Relaxed crystal structures

K3Au3BiSb (R3m), relaxed in r2SCAN+rVV10:
{"group": "R3m", "cell": {"a": 6.164, "c": 21.743}, "sites": [["K", "3a", 0, 0, 0], ["K", "3a", 0, 0, 0.4253], ["K", "3a", 0, 0, 0.582], ["Au", "9b", 0.4982, 0.5018, 0.5067], ["Sb", "3a", 0, 0, 0.2646], ["Bi", "3a", 0, 0, 0.7412]]}

Na5CaSnSb (P-6m2), relaxed in r2SCAN+rVV10:
{"group": "P-6m2", "cell": {"a": 5.387, "c": 9.623}, "sites": [["Ca", "1a", 0, 0, 0], ["Sn", "1c", "1/3", "2/3", 0], ["Na", "1b", 0, 0, 0.5], ["Sb", "1f", "2/3", "1/3", 0.5], ["Na", "2h", "1/3", "2/3", 0.3339], ["Na", "2i", "2/3", "1/3", 0.1752]]}

Na5CaGeSb (P-6m2), relaxed in r2SCAN:
{"group": "P-6m2", "cell": {"a": 5.259, "c": 9.504}, "sites": [["Ca", "1a", 0, 0, 0], ["Ge", "1c", "1/3", "2/3", 0], ["Na", "1b", 0, 0, 0.5], ["Sb", "1f", "2/3", "1/3", 0.5], ["Na", "2h", "1/3", "2/3", 0.3278], ["Na", "2i", "2/3", "1/3", 0.1717]]}

Na5CaSnSb (R3m), relaxed in r2SCAN+rVV10:
{"group": "R3m", "cell": {"a": 5.338, "c": 26.146}, "sites": [["Sn", "3a", 0, 0, 0], ["Na", "3a", 0, 0, 0.122], ["Na", "3a", 0, 0, 0.2429], ["Ca", "3a", 0, 0, 0.3709], ["Sb", "3a", 0, 0, 0.4951], ["Na", "3a", 0, 0, 0.624], ["Na", "3a", 0, 0, 0.7547], ["Na", "3a", 0, 0, 0.8765]]}

Na5SrSnSb (R3m), relaxed in r2SCAN:
{"group": "R3m", "cell": {"a": 5.469, "c": 26.776}, "sites": [["Sn", "3a", 0, 0, 0], ["Na", "3a", 0, 0, 0.1236], ["Na", "3a", 0, 0, 0.2433], ["Sr", "3a", 0, 0, 0.3727], ["Sb", "3a", 0, 0, 0.4986], ["Na", "3a", 0, 0, 0.6261], ["Na", "3a", 0, 0, 0.7619], ["Na", "3a", 0, 0, 0.8812]]}

Na5CaSnSb (Pmm2), relaxed in r2SCAN+rVV10:
{"group": "Pmm2", "cell": {"a": 5.348, "b": 5.351, "c": 7.515}, "sites": [["Sn", "1a", 0, 0, 0], ["Na", "1a", 0, 0, 0.5206], ["Sb", "1d", 0.5, 0.5, 0.4863], ["Na", "1d", 0.5, 0.5, 0.9643], ["Ca", "1b", 0, 0.5, 0.2386], ["Na", "1b", 0, 0.5, 0.7496], ["Na", "1c", 0.5, 0, 0.2373], ["Na", "1c", 0.5, 0, 0.7498]]}

Na5MgSnSb (R3m), relaxed in r2SCAN+rVV10:
{"group": "R3m", "cell": {"a": 5.173, "c": 25.644}, "sites": [["Sn", "3a", 0, 0, 0], ["Na", "3a", 0, 0, 0.1211], ["Na", "3a", 0, 0, 0.2454], ["Mg", "3a", 0, 0, 0.3702], ["Sb", "3a", 0, 0, 0.4931], ["Na", "3a", 0, 0, 0.6235], ["Na", "3a", 0, 0, 0.7486], ["Na", "3a", 0, 0, 0.872]]}

Na5MgSnSb (Pmmn), relaxed in r2SCAN+rVV10:
{"group": "Pmmn", "origin": 2, "cell": {"a": 9.671, "b": 5.11, "c": 9.087}, "sites": [["Mg", "2a", 0.25, 0.25, 0.7449], ["Sb", "2a", 0.25, 0.25, 0.062], ["Na", "2b", 0.25, 0.75, 0.248], ["Sn", "2b", 0.25, 0.75, 0.5928], ["Na", "4f", 0.5821, 0.25, 0.0851], ["Na", "4f", 0.4197, 0.25, 0.4182]]}
